Relaxed structures from a DFT study of Cr(CO)6 adsorbed on hydroxylated monoclinic HfO2(-111), with 2.3 terminal OH and 2.3 bridging OH per nm²

They can include metastable forms and reference structures, such as a clean host or a free molecule. Learned potentials proposed many of the starting structures, and made any amorphous part.

A slab (C6CrH12Hf36O84), relaxed in r2SCAN+rVV10 with the first 45 atoms held:
139
Lattice="11.8704 0 0 -4.9449 11.0328 0 0 0 32" pbc="T T F"
H 5.751 0.775 5.004
H 0.148 4.439 5
H 6.411 8.122 5.001
O 6.536 0.742 5.556
O 0.933 4.409 5.553
O 7.196 8.091 5.554
H 7.313 2.317 5.789
H 1.708 5.995 5.787
H -3.897 9.674 5.787
O 7.827 3.063 6.194
O 2.221 6.74 6.193
O -3.384 10.418 6.194
O 10.59 0.437 6.717
O 4.985 4.115 6.717
O -0.62 7.793 6.717
O 4.18 0.523 6.891
O -1.425 4.201 6.891
O 4.84 7.878 6.891
O 1.743 1.992 7.309
Hf 9.5 2.307 7.263
O 8.008 5.67 7.308
Hf 3.895 5.984 7.263
O 2.403 9.348 7.307
Hf -1.71 9.662 7.263
Hf 6.26 0.164 7.485
O 8.253 0.694 7.528
Hf 3.756 2.563 7.468
Hf 0.655 3.841 7.484
O 2.648 4.372 7.528
Hf -1.849 6.241 7.467
Hf 6.92 7.519 7.484
O -2.957 8.05 7.527
Hf 4.416 9.918 7.467
Hf 0.508 0.409 7.787
Hf 6.774 4.087 7.787
Hf 1.168 7.764 7.787
O 5.817 2.115 8.188
O 0.213 5.793 8.187
O 6.478 9.47 8.187
O -0.555 2.245 8.378
O 5.71 5.923 8.378
O 0.104 9.6 8.378
O 8.502 3.201 8.729
O 2.897 6.879 8.728
O -2.708 10.556 8.728
O 3.698 2.776 9.438
O -1.898 6.442 9.43
O 4.36 10.118 9.433
O 6.61 0.147 9.791
O 1.017 3.828 9.794
O 7.275 7.518 9.793
O 0.206 0.298 9.944
O 6.467 3.98 9.945
O 0.862 7.652 9.936
Hf 5.486 1.992 10.308
Hf -0.1 5.647 10.291
Hf 6.146 9.332 10.287
Hf 0.387 9.632 10.545
O 4.221 0.414 10.602
Hf -0.266 2.286 10.571
O -1.378 4.088 10.595
Hf 5.992 5.965 10.579
O 4.879 7.77 10.601
O 9.634 1.665 10.683
Hf 8.522 3.479 10.74
O 4.028 5.364 10.705
O -1.599 9.041 10.669
Hf -2.696 10.87 10.74
Hf 2.906 7.174 10.757
Hf 8.355 0.11 10.978
Hf 2.768 3.794 11.007
Hf -2.839 7.469 10.962
O 8.056 5.464 11.316
O 2.415 9.147 11.348
O 1.762 1.802 11.356
O 7.244 1.95 11.496
O 1.638 5.632 11.514
O -3.986 9.317 11.536
O -1.046 6.679 11.834
O 4.54 2.986 11.867
O 5.205 10.313 11.856
O -0.287 2.574 12.603
O 6.042 6.296 12.602
O 0.345 9.87 12.581
O 8.842 3.518 12.914
O 3.201 7.23 12.944
O -2.395 10.88 12.886
O 2.419 3.651 13.102
O -3.175 7.357 13.054
O 3.06 11.008 13.054
Hf 7.78 5.327 13.423
Hf 1.46 1.699 13.508
Hf 2.116 9.047 13.507
O 5.598 1.379 13.748
Hf -3.596 9.309 13.69
Hf 7.597 1.913 13.78
O 0 5.07 13.783
Hf 1.996 5.604 13.815
Hf -1.094 6.9 13.791
Hf 5.148 10.581 13.807
Hf 4.49 3.207 13.868
O 6.535 3.761 13.918
O 0.252 0.095 13.958
O 0.9 7.456 14.011
O 6.307 8.759 13.954
Hf -0.603 10.84 14.049
Hf -1.269 3.483 14.124
Hf 4.965 7.186 14.121
O 9.673 1.52 14.344
O 4.084 5.243 14.309
O -1.633 8.933 14.443
O -2.325 5.393 14.495
O 3.245 1.624 14.559
O 3.905 9.063 14.552
O 0.437 2.7 15.119
O 6.845 6.273 15.065
O 1.059 10.067 15.099
H 0.96 3.43 15.539
H 1.584 10.813 15.501
O 7.329 1.299 15.704
O 1.767 5.018 15.739
O -3.827 9.113 15.933
H 8.127 1.25 16.237
H 7.184 8.782 16.221
O 4.973 3.269 16.279
H 2.547 5.013 16.301
C 6.28 6.185 16.253
O 5.24 6.923 16.316
O 9.332 3.498 16.365
H -3.146 8.673 16.462
C 8.409 4.077 16.796
C 5.776 3.844 16.897
Cr 7.046 4.924 17.702
C 8.259 6.327 17.9
O -2.869 7.213 17.866
C 5.797 5.686 18.936
C 7.547 3.808 19.129
O 5.077 6.106 19.715
O 7.848 3.118 19.993

A slab (C6CrH12Hf36O84), relaxed in r2SCAN+rVV10 with the first 45 atoms held:
139
Lattice="11.8704 0 0 -4.9449 11.0328 0 0 0 32" pbc="T T F"
H 5.751 0.775 5.004
H 0.148 4.439 5
H 6.411 8.122 5.001
O 6.536 0.742 5.556
O 0.933 4.409 5.553
O 7.196 8.091 5.554
H 7.313 2.317 5.789
H 1.708 5.995 5.787
H -3.897 9.674 5.787
O 7.827 3.063 6.194
O 2.221 6.74 6.193
O -3.384 10.418 6.194
O 10.59 0.437 6.717
O 4.985 4.115 6.717
O -0.62 7.793 6.717
O 4.18 0.523 6.891
O -1.425 4.201 6.891
O 4.84 7.878 6.891
O 1.743 1.992 7.309
Hf 9.5 2.307 7.263
O 8.008 5.67 7.308
Hf 3.895 5.984 7.263
O 2.403 9.348 7.307
Hf -1.71 9.662 7.263
Hf 6.26 0.164 7.485
O 8.253 0.694 7.528
Hf 3.756 2.563 7.468
Hf 0.655 3.841 7.484
O 2.648 4.372 7.528
Hf -1.849 6.241 7.467
Hf 6.92 7.519 7.484
O -2.957 8.05 7.527
Hf 4.416 9.918 7.467
Hf 0.508 0.409 7.787
Hf 6.774 4.087 7.787
Hf 1.168 7.764 7.787
O 5.817 2.115 8.188
O 0.213 5.793 8.187
O 6.478 9.47 8.187
O -0.555 2.245 8.378
O 5.71 5.923 8.378
O 0.104 9.6 8.378
O 8.502 3.201 8.729
O 2.897 6.879 8.728
O -2.708 10.556 8.728
O 3.701 2.776 9.437
O -1.896 6.434 9.426
O 4.36 10.128 9.442
O 6.622 0.145 9.806
O 1.016 3.831 9.789
O 7.269 7.526 9.797
O 0.206 0.302 9.944
O 6.463 3.974 9.947
O 0.861 7.653 9.938
Hf 5.495 1.993 10.31
Hf -0.096 5.643 10.292
Hf 6.123 9.344 10.3
Hf 0.389 9.635 10.549
O 4.227 0.416 10.585
Hf -0.268 2.289 10.57
O -1.381 4.088 10.592
Hf 5.99 5.968 10.573
O 4.869 7.769 10.591
O 9.637 1.661 10.698
Hf 8.521 3.476 10.743
O 4.028 5.365 10.707
O -1.604 9.044 10.665
Hf -2.684 10.892 10.724
Hf 2.901 7.172 10.761
Hf -2.832 7.459 10.938
Hf 8.372 0.099 11.018
Hf 2.77 3.794 11.005
O 1.758 1.816 11.344
O 8.047 5.461 11.302
O 2.405 9.148 11.362
O 7.248 1.943 11.512
O 1.632 5.626 11.513
O -3.981 9.327 11.521
O -1.045 6.678 11.834
O 4.534 2.978 11.869
O 5.215 10.282 11.912
O -0.28 2.59 12.601
O 6.045 6.325 12.594
O 0.311 9.853 12.591
O 8.832 3.537 12.908
O 3.18 7.218 12.939
O -2.387 10.914 12.85
O -3.181 7.35 13.019
O 2.416 3.656 13.105
O 3.056 10.998 13.092
Hf 7.766 5.336 13.419
Hf 1.46 1.712 13.5
Hf 2.103 9.041 13.509
Hf -3.621 9.323 13.574
O 5.583 1.375 13.757
Hf 7.586 1.918 13.783
O -0.013 5.085 13.785
Hf 1.985 5.61 13.815
Hf -1.119 6.91 13.793
Hf 4.482 3.211 13.875
O 6.523 3.762 13.902
Hf 5.14 10.59 13.928
O 0.281 0.099 13.988
O 0.873 7.465 14.025
Hf -1.282 3.498 14.115
Hf 4.968 7.183 14.129
O 6.368 8.757 14.074
Hf -0.626 10.845 14.06
O 9.67 1.559 14.313
O 4.081 5.249 14.304
O -2.339 5.406 14.488
O -1.764 8.968 14.474
O 3.894 9.011 14.54
O 3.229 1.626 14.57
O 0.417 2.699 15.128
O 6.82 6.252 15.066
O 1.037 10.063 15.102
H 0.943 3.43 15.543
H 1.563 10.81 15.502
O 7.34 1.279 15.699
O 1.766 5.014 15.736
H 8.141 1.193 16.225
O 5.361 10.599 16.233
O 4.966 3.25 16.255
H 2.547 5.01 16.297
C 6.257 6.182 16.258
O 5.214 6.921 16.311
O 9.316 3.523 16.369
H 11.046 0.078 16.58
H 5.382 9.717 16.629
C 8.396 4.106 16.802
C 5.769 3.826 16.879
Cr 7.002 4.915 17.703
C 8.136 6.399 17.98
O -3.077 7.338 18.022
C 5.701 5.609 18.916
C 7.523 3.788 19.111
O 4.939 5.986 19.677
O 7.836 3.081 19.958

A slab (C6CrH12Hf36O84), relaxed in r2SCAN+rVV10 with the first 45 atoms held:
139
Lattice="11.8704 0 0 -4.9449 11.0328 0 0 0 32" pbc="T T F"
H 5.751 0.775 5.004
H 0.148 4.439 5
H 6.411 8.122 5.001
O 6.536 0.742 5.556
O 0.933 4.409 5.553
O 7.196 8.091 5.554
H 7.313 2.317 5.789
H 1.708 5.995 5.787
H -3.897 9.674 5.787
O 7.827 3.063 6.194
O 2.221 6.74 6.193
O -3.384 10.418 6.194
O 10.59 0.437 6.717
O 4.985 4.115 6.717
O -0.62 7.793 6.717
O 4.18 0.523 6.891
O -1.425 4.201 6.891
O 4.84 7.878 6.891
O 1.743 1.992 7.309
Hf 9.5 2.307 7.263
O 8.008 5.67 7.308
Hf 3.895 5.984 7.263
O 2.403 9.348 7.307
Hf -1.71 9.662 7.263
Hf 6.26 0.164 7.485
O 8.253 0.694 7.528
Hf 3.756 2.563 7.468
Hf 0.655 3.841 7.484
O 2.648 4.372 7.528
Hf -1.849 6.241 7.467
Hf 6.92 7.519 7.484
O -2.957 8.05 7.527
Hf 4.416 9.918 7.467
Hf 0.508 0.409 7.787
Hf 6.774 4.087 7.787
Hf 1.168 7.764 7.787
O 5.817 2.115 8.188
O 0.213 5.793 8.187
O 6.478 9.47 8.187
O -0.555 2.245 8.378
O 5.71 5.923 8.378
O 0.104 9.6 8.378
O 8.502 3.201 8.729
O 2.897 6.879 8.728
O -2.708 10.556 8.728
O 3.698 2.767 9.434
O -1.907 6.448 9.436
O 4.362 10.121 9.434
O 6.613 0.148 9.786
O 1.006 3.826 9.788
O 7.278 7.504 9.792
O 0.207 0.298 9.94
O 6.471 3.977 9.938
O 0.864 7.657 9.94
Hf 5.49 1.976 10.294
Hf -0.119 5.659 10.302
Hf 6.155 9.331 10.296
Hf -0.268 2.277 10.544
Hf 5.999 5.956 10.544
O 4.222 0.414 10.611
O -1.383 4.089 10.615
O 4.886 7.769 10.615
Hf 0.39 9.635 10.558
O 9.625 1.679 10.674
O 4.021 5.359 10.674
Hf 2.906 7.173 10.748
O -1.584 9.036 10.687
Hf 8.51 3.492 10.752
Hf -2.696 10.85 10.753
Hf 8.361 0.119 10.982
Hf 2.754 3.8 10.981
Hf -2.842 7.468 10.998
O 2.43 9.151 11.35
O 1.77 1.794 11.356
O 8.035 5.468 11.358
O 7.231 1.946 11.507
O 1.63 5.633 11.5
O -3.97 9.306 11.513
O 4.552 3.005 11.845
O 5.214 10.359 11.847
O -1.058 6.671 11.862
O -0.28 2.54 12.575
O 5.984 6.212 12.575
O 0.381 9.915 12.589
O 8.799 3.506 12.913
O 3.207 7.198 12.914
O -2.396 10.887 12.933
O 2.42 3.674 13.073
O -3.181 7.33 13.098
O 3.093 11.017 13.08
Hf 1.47 1.688 13.506
Hf 7.732 5.348 13.507
Hf 2.134 9.037 13.494
O 5.596 1.393 13.776
Hf 7.59 1.92 13.805
Hf 4.493 3.222 13.804
O -0.007 5.068 13.77
Hf 1.985 5.611 13.8
Hf -1.117 6.879 13.845
O 6.264 8.748 13.752
Hf -3.612 9.284 13.8
Hf 5.16 10.565 13.809
O 0.247 0.097 14.003
Hf -1.265 3.464 14.036
O 6.511 3.767 14.013
Hf 5.009 7.148 14.035
O 0.908 7.455 13.977
Hf -0.606 10.836 14.078
O 9.665 1.567 14.418
O 4.062 5.248 14.409
O -1.543 8.921 14.398
O 3.255 1.702 14.547
O -2.361 5.306 14.557
O 3.929 9.016 14.562
O 0.419 2.716 15.103
O 6.684 6.387 15.101
O 1.128 10.048 15.089
H 0.934 3.463 15.501
H 7.201 7.135 15.498
H 1.644 10.812 15.469
O 7.324 1.3 15.741
O -3.891 8.699 15.741
O 1.733 5.054 15.75
H 8.142 1.247 16.244
H 2.565 4.97 16.225
O -0.715 6.827 16.334
H -3.081 8.642 16.253
O -1.084 10.89 16.626
C -0.46 7.555 17.185
C -0.695 10.109 17.379
O 2.766 9.092 17.588
C 1.684 8.982 17.922
Cr -0.108 8.782 18.551
C -1.872 8.577 19.221
O -2.933 8.454 19.619
C 0.478 7.365 19.688
C 0.25 10.082 19.9
O 0.822 6.508 20.355
O 0.463 10.869 20.696

A slab (C6CrH12Hf36O84), relaxed in r2SCAN+rVV10 with the first 45 atoms held:
139
Lattice="11.8704 0 0 -4.9449 11.0328 0 0 0 32" pbc="T T F"
H 5.751 0.775 5.004
H 0.148 4.439 5
H 6.411 8.122 5.001
O 6.536 0.742 5.556
O 0.933 4.409 5.553
O 7.196 8.091 5.554
H 7.313 2.317 5.789
H 1.708 5.995 5.787
H -3.897 9.674 5.787
O 7.827 3.063 6.194
O 2.221 6.74 6.193
O -3.384 10.418 6.194
O 10.59 0.437 6.717
O 4.985 4.115 6.717
O -0.62 7.793 6.717
O 4.18 0.523 6.891
O -1.425 4.201 6.891
O 4.84 7.878 6.891
O 1.743 1.992 7.309
Hf 9.5 2.307 7.263
O 8.008 5.67 7.308
Hf 3.895 5.984 7.263
O 2.403 9.348 7.307
Hf -1.71 9.662 7.263
Hf 6.26 0.164 7.485
O 8.253 0.694 7.528
Hf 3.756 2.563 7.468
Hf 0.655 3.841 7.484
O 2.648 4.372 7.528
Hf -1.849 6.241 7.467
Hf 6.92 7.519 7.484
O -2.957 8.05 7.527
Hf 4.416 9.918 7.467
Hf 0.508 0.409 7.787
Hf 6.774 4.087 7.787
Hf 1.168 7.764 7.787
O 5.817 2.115 8.188
O 0.213 5.793 8.187
O 6.478 9.47 8.187
O -0.555 2.245 8.378
O 5.71 5.923 8.378
O 0.104 9.6 8.378
O 8.502 3.201 8.729
O 2.897 6.879 8.728
O -2.708 10.556 8.728
O 3.698 2.767 9.429
O -1.909 6.453 9.438
O 4.367 10.121 9.436
O 6.612 0.145 9.787
O 1.003 3.83 9.783
O 7.284 7.516 9.803
O 0.207 0.29 9.944
O 6.47 3.978 9.937
O 0.859 7.658 9.941
Hf 5.492 1.977 10.292
Hf -0.123 5.661 10.305
Hf 6.154 9.332 10.297
Hf -0.269 2.279 10.542
Hf 5.999 5.959 10.544
O 4.22 0.414 10.602
O -1.386 4.087 10.605
O 4.886 7.77 10.605
Hf 0.387 9.635 10.568
O 9.628 1.671 10.677
O 4.025 5.364 10.677
Hf 2.903 7.176 10.748
O -1.593 9.035 10.692
Hf -2.69 10.858 10.749
Hf 8.511 3.486 10.751
Hf 8.359 0.114 10.984
Hf 2.753 3.806 10.97
Hf -2.836 7.458 11.012
O 1.768 1.799 11.341
O 2.428 9.153 11.345
O 8.035 5.464 11.355
O 7.232 1.943 11.498
O 1.628 5.638 11.493
O -3.969 9.31 11.559
O 4.547 3.005 11.833
O -1.073 6.659 11.872
O 5.213 10.333 11.858
O -0.283 2.55 12.568
O 5.998 6.242 12.576
O 0.376 9.913 12.595
O 8.806 3.501 12.91
O 3.211 7.2 12.908
O -2.39 10.907 12.924
O 2.414 3.681 13.052
O -3.201 7.323 13.125
O 3.094 11.016 13.077
Hf 1.47 1.707 13.493
Hf 7.742 5.333 13.497
Hf 2.124 9.036 13.493
Hf -3.595 9.318 13.742
O 5.592 1.391 13.765
Hf 7.589 1.913 13.808
Hf 4.49 3.231 13.79
O -0.016 5.061 13.767
Hf 1.976 5.608 13.797
O 6.293 8.75 13.843
Hf 5.159 10.564 13.817
Hf -1.12 6.876 13.87
O 0.25 0.103 13.967
Hf -1.264 3.459 14.044
O 6.508 3.754 13.969
Hf 4.998 7.15 14.029
O 0.903 7.448 13.954
Hf -0.6 10.855 14.107
O -1.583 8.913 14.341
O 9.671 1.555 14.414
O 4.051 5.252 14.391
O 3.251 1.726 14.523
O 9.495 5.292 14.576
O 3.929 9.011 14.557
O 0.42 2.708 15.096
O 6.629 6.279 15.085
O 1.136 10.036 15.075
H 0.937 3.459 15.495
H 1.629 10.771 15.518
O 7.318 1.346 15.742
O 1.721 4.993 15.72
H 6.997 6.714 15.867
O -3.768 9.195 15.909
H 2.523 4.938 16.247
H 8.111 1.314 16.283
O -0.779 6.927 16.307
O -1.015 10.993 16.451
C -3.599 8.661 17.018
C -1.199 7.652 17.111
C -1.386 10.181 17.196
O 7.223 7.828 17.329
H 7.395 7.444 18.197
Cr -1.98 8.841 18.291
C -3.077 10.057 19.256
C -2.467 7.402 19.433
C -0.456 9.071 19.366
O -3.77 10.792 19.791
O 0.488 9.22 19.997
O -2.696 6.53 20.141
